Relaxed crystal structures

Ni2ScO4 (I41/a), relaxed in r2SCAN:
{"group": "I4_1/a", "origin": 2, "cell": {"a": 5.346, "c": 9.33}, "sites": [["Sc", "4a", 0, 0.25, 0.125], ["Ni", "8d", 0, 0, 0.5], ["O", "16f", 0.1548, 0.053, 0.3241]]}

LuCu2O4 (I41/a), relaxed in r2SCAN:
{"group": "I4_1/a", "origin": 2, "cell": {"a": 5.579, "c": 9.502}, "sites": [["Lu", "4a", 0, 0.25, 0.125], ["Cu", "8d", 0, 0, 0.5], ["O", "16f", 0.1484, 0.0449, 0.3224]]}

GdPt2O4 (I41/a), relaxed in r2SCAN:
{"group": "I4_1/a", "origin": 2, "cell": {"a": 5.821, "c": 10.166}, "sites": [["Gd", "4a", 0, 0.25, 0.125], ["Pt", "8d", 0, 0, 0.5], ["O", "16f", 0.1569, 0.0568, 0.3246]]}
